Relaxed structures: I41/amd WB(001) on C2/m TaAs2(20-1)

10 cells of WB(001) on 4 of TaAs2(20-1), with [2-10] along [010]; the film is strained by −2.5% and −2.6% in the plane and +2.4% along its normal. The learned potential PET-MAD placed the film on the substrate, for up to three pairs of terminations. DFT then relaxed up to 6 Å on each side of the interface, with the rest of the substrate held and the rest of the film rigid, and the same atoms of each slab alone.

The interface (48 As, 60 B, 24 Ta and 60 W atoms), relaxed in r2SCAN+rVV10:
192
Lattice="-6.8122 0 0 0 -13.6029 0 0 0 38.4" pbc="T T F"
As -6.811 -7.466 6.55
As -3.405 -7.466 6.55
As -5.108 -0.664 6.55
As -1.702 -0.664 6.55
As -6.811 -11.226 6.755
As -3.405 -11.226 6.755
As -5.108 -4.424 6.755
As -1.702 -4.424 6.755
Ta -5.112 -9.343 7.436
Ta -1.706 -9.343 7.436
Ta -3.409 -2.541 7.436
Ta -0.003 -2.541 7.436
Ta -3.407 -13.333 8.469
Ta 0 -13.333 8.469
Ta -5.11 -6.531 8.469
Ta -1.703 -6.531 8.469
As -5.111 -11.394 9.072
As -1.705 -11.394 9.072
As -3.408 -4.592 9.072
As -0.002 -4.592 9.072
As -6.811 -8.493 9.333
As -3.405 -8.493 9.333
As -5.108 -1.692 9.333
As -1.702 -1.692 9.333
As -3.406 -13.6 11.195
As 0 -13.6 11.195
As -5.109 -6.798 11.195
As -1.703 -6.798 11.195
As -5.109 -10.709 11.415
As -1.703 -10.709 11.415
As -3.406 -3.907 11.415
As 0 -3.907 11.415
Ta -3.406 -8.758 12.015
Ta 0 -8.758 12.015
Ta -5.109 -1.956 12.015
Ta -1.703 -1.956 12.015
Ta -5.109 -12.76 13.118
Ta -1.703 -12.76 13.118
Ta -3.406 -5.959 13.118
Ta 0 -5.959 13.118
As -3.406 -10.809 13.718
As 0 -10.809 13.718
As -5.109 -4.008 13.718
As -1.703 -4.008 13.718
As -5.112 -7.915 13.927
As -3.404 -1.117 13.92
As -0.001 -1.114 13.936
As -1.707 -7.912 13.954
As -5.108 -13.026 15.822
As -1.703 -13.034 15.848
As -3.381 -6.226 15.823
As -0.021 -6.225 15.851
As -5.092 -3.362 16.037
As -3.43 -10.169 16.068
As -0.03 -10.149 16.088
As -1.677 -3.359 16.081
Ta -5.133 -8.191 16.592
Ta -6.776 -1.401 16.634
Ta -3.38 -1.393 16.608
Ta -1.739 -8.21 16.725
Ta -0.02 -12.228 17.748
Ta -5.069 -5.394 17.726
Ta -3.453 -12.2 17.827
Ta -1.694 -5.339 17.866
As -5.201 -10.231 18.381
As -3.386 -3.491 18.361
As -6.626 -3.402 18.446
As -6.796 -7.345 18.5
As -3.494 -7.289 18.486
As -1.649 -0.662 18.539
As -5.064 -0.513 18.459
As -1.801 -10.345 18.559
B -0.908 -3.788 20.337
B -0.838 -10.668 20.381
B -6.331 -7.945 20.426
B -2.276 -13.321 20.453
B -4.977 -11.979 20.542
B -2.244 -6.55 20.526
B -4.991 -5.192 20.464
B -3.654 -2.446 20.472
B -3.598 -9.268 20.627
B -6.376 -1.091 20.604
W -2.933 -4.463 20.815
W -2.933 -11.305 20.94
W -5.617 -9.959 20.95
W -4.24 -7.235 20.938
W -0.23 -5.868 20.904
W -5.722 -3.14 20.945
W -4.341 -0.431 20.917
W -0.196 -12.658 21.001
W -1.567 -8.63 21.029
W -1.603 -1.721 20.964
W -0.902 -10.626 22.832
W -6.341 -7.901 22.808
W -4.97 -5.184 22.818
W -0.915 -3.831 22.817
W -3.622 -2.478 22.847
W -2.265 -13.345 22.869
W -4.974 -11.989 22.886
W -3.627 -9.265 22.899
W -2.27 -6.535 22.857
W -6.345 -1.114 22.894
B -0.212 -12.674 23.549
B -1.576 -8.573 23.541
B -0.212 -5.862 23.518
B -5.671 -3.158 23.548
B -2.937 -11.307 23.565
B -5.67 -9.949 23.565
B -4.303 -7.219 23.559
B -2.948 -4.503 23.56
B -1.583 -1.789 23.551
B -4.3 -0.436 23.573
B -5.665 -13.352 24.626
B -1.575 -11.989 24.6
B -4.304 -10.627 24.635
B -0.214 -9.258 24.573
B -2.939 -7.897 24.617
B -5.666 -6.541 24.57
B -1.578 -5.187 24.594
B -4.306 -3.832 24.597
B -0.22 -2.482 24.602
B -2.943 -1.117 24.604
W -3.613 -12.674 25.349
W -6.36 -11.304 25.335
W -2.241 -9.945 25.334
W -4.998 -8.579 25.339
W -0.887 -7.227 25.323
W -3.627 -5.863 25.344
W -6.351 -4.515 25.324
W -2.256 -3.152 25.335
W -4.984 -1.796 25.349
W -0.902 -0.431 25.341
W -5.665 -13.351 27.15
W -1.578 -11.991 27.15
W -4.303 -10.63 27.15
W -0.215 -9.27 27.15
W -2.94 -7.91 27.15
W -5.665 -6.549 27.15
W -1.578 -5.189 27.15
W -4.303 -3.829 27.15
W -0.215 -2.469 27.15
W -2.94 -1.108 27.15
B -3.622 -12.669 27.873
B -6.346 -11.309 27.873
B -2.259 -9.949 27.873
B -4.984 -8.588 27.873
B -0.897 -7.228 27.873
B -3.622 -5.868 27.873
B -6.346 -4.508 27.873
B -2.259 -3.147 27.873
B -4.984 -1.787 27.873
B -0.897 -0.427 27.873
B -0.215 -12.669 28.953
B -2.94 -11.309 28.953
B -5.665 -9.949 28.953
B -1.578 -8.588 28.953
B -4.303 -7.228 28.953
B -0.215 -5.868 28.953
B -2.94 -4.508 28.953
B -5.665 -3.147 28.953
B -1.578 -1.787 28.953
B -4.303 -0.427 28.953
W -2.258 -13.35 29.619
W -4.983 -11.99 29.619
W -0.896 -10.63 29.619
W -3.621 -9.269 29.619
W -6.346 -7.909 29.619
W -2.258 -6.549 29.619
W -4.983 -5.188 29.619
W -0.896 -3.828 29.619
W -3.621 -2.468 29.619
W -6.346 -1.107 29.619
W -0.216 -12.671 31.48
W -2.941 -11.311 31.48
W -5.665 -9.95 31.48
W -1.578 -8.59 31.48
W -4.303 -7.23 31.48
W -0.216 -5.87 31.48
W -2.941 -4.509 31.48
W -5.665 -3.149 31.48
W -1.578 -1.789 31.48
W -4.303 -0.428 31.48
B -2.259 -13.351 31.981
B -4.984 -11.991 31.981
B -0.897 -10.631 31.981
B -3.622 -9.271 31.981
B -6.347 -7.91 31.981
B -2.259 -6.55 31.981
B -4.984 -5.19 31.981
B -0.897 -3.829 31.981
B -3.622 -2.469 31.981
B -6.347 -1.109 31.981

The strained slab of I41/amd WB(001) alone (60 B and 60 W atoms), relaxed in r2SCAN+rVV10:
120
Lattice="-6.8122 0 0 0 -13.6029 0 0 0 25.6" pbc="T T F"
B -2.293 -13.485 7.063
B -5.018 -12.124 7.063
B -0.93 -10.764 7.063
B -3.655 -9.404 7.063
B -6.38 -8.043 7.063
B -2.293 -6.683 7.063
B -5.018 -5.323 7.063
B -0.93 -3.963 7.063
B -3.655 -2.602 7.063
B -6.38 -1.242 7.063
W -0.249 -12.805 7.548
W -2.974 -11.444 7.548
W -5.699 -10.084 7.548
W -1.611 -8.724 7.548
W -4.336 -7.363 7.548
W -0.249 -6.003 7.548
W -2.974 -4.643 7.548
W -5.699 -3.283 7.548
W -1.611 -1.922 7.548
W -4.336 -0.562 7.548
W -2.293 -13.485 9.392
W -5.018 -12.124 9.392
W -0.93 -10.764 9.392
W -3.655 -9.404 9.392
W -6.38 -8.043 9.392
W -2.293 -6.683 9.392
W -5.018 -5.323 9.392
W -0.93 -3.963 9.392
W -3.655 -2.602 9.392
W -6.38 -1.242 9.392
B -0.249 -12.805 10.092
B -2.974 -11.444 10.092
B -5.699 -10.084 10.092
B -1.611 -8.724 10.092
B -4.336 -7.363 10.092
B -0.249 -6.003 10.092
B -2.974 -4.643 10.092
B -5.699 -3.283 10.092
B -1.611 -1.922 10.092
B -4.336 -0.562 10.092
B -5.699 -13.485 11.153
B -1.611 -12.124 11.153
B -4.336 -10.764 11.153
B -0.249 -9.404 11.153
B -2.974 -8.044 11.153
B -5.699 -6.683 11.153
B -1.611 -5.323 11.153
B -4.336 -3.963 11.153
B -0.249 -2.603 11.153
B -2.974 -1.242 11.153
W -3.655 -12.805 11.874
W -6.38 -11.444 11.874
W -2.293 -10.084 11.874
W -5.018 -8.724 11.874
W -0.93 -7.363 11.874
W -3.655 -6.003 11.874
W -6.38 -4.643 11.874
W -2.293 -3.283 11.874
W -5.018 -1.922 11.874
W -0.93 -0.562 11.874
W -5.699 -13.485 13.703
W -1.611 -12.125 13.703
W -4.336 -10.764 13.703
W -0.249 -9.404 13.703
W -2.974 -8.044 13.703
W -5.699 -6.683 13.703
W -1.611 -5.323 13.703
W -4.336 -3.963 13.703
W -0.249 -2.603 13.703
W -2.974 -1.242 13.703
B -3.655 -12.803 14.426
B -6.38 -11.443 14.426
B -2.292 -10.083 14.426
B -5.017 -8.723 14.426
B -0.93 -7.362 14.426
B -3.655 -6.002 14.426
B -6.38 -4.642 14.426
B -2.292 -3.281 14.426
B -5.017 -1.921 14.426
B -0.93 -0.561 14.426
B -0.249 -12.803 15.505
B -2.974 -11.443 15.505
B -5.699 -10.083 15.505
B -1.611 -8.722 15.505
B -4.336 -7.362 15.505
B -0.249 -6.002 15.505
B -2.974 -4.641 15.505
B -5.699 -3.281 15.505
B -1.611 -1.921 15.505
B -4.336 -0.561 15.505
W -2.292 -13.484 16.172
W -5.016 -12.124 16.172
W -0.929 -10.764 16.172
W -3.654 -9.403 16.172
W -6.379 -8.043 16.172
W -2.292 -6.683 16.172
W -5.016 -5.322 16.172
W -0.929 -3.962 16.172
W -3.654 -2.602 16.172
W -6.379 -1.241 16.172
W -0.249 -12.805 18.033
W -2.974 -11.445 18.033
W -5.699 -10.084 18.033
W -1.611 -8.724 18.033
W -4.336 -7.364 18.033
W -0.249 -6.003 18.033
W -2.974 -4.643 18.033
W -5.699 -3.283 18.033
W -1.611 -1.923 18.033
W -4.336 -0.562 18.033
B -2.293 -13.485 18.534
B -5.018 -12.125 18.534
B -0.93 -10.765 18.534
B -3.655 -9.405 18.534
B -6.38 -8.044 18.534
B -2.293 -6.684 18.534
B -5.018 -5.324 18.534
B -0.93 -3.963 18.534
B -3.655 -2.603 18.534
B -6.38 -1.243 18.534
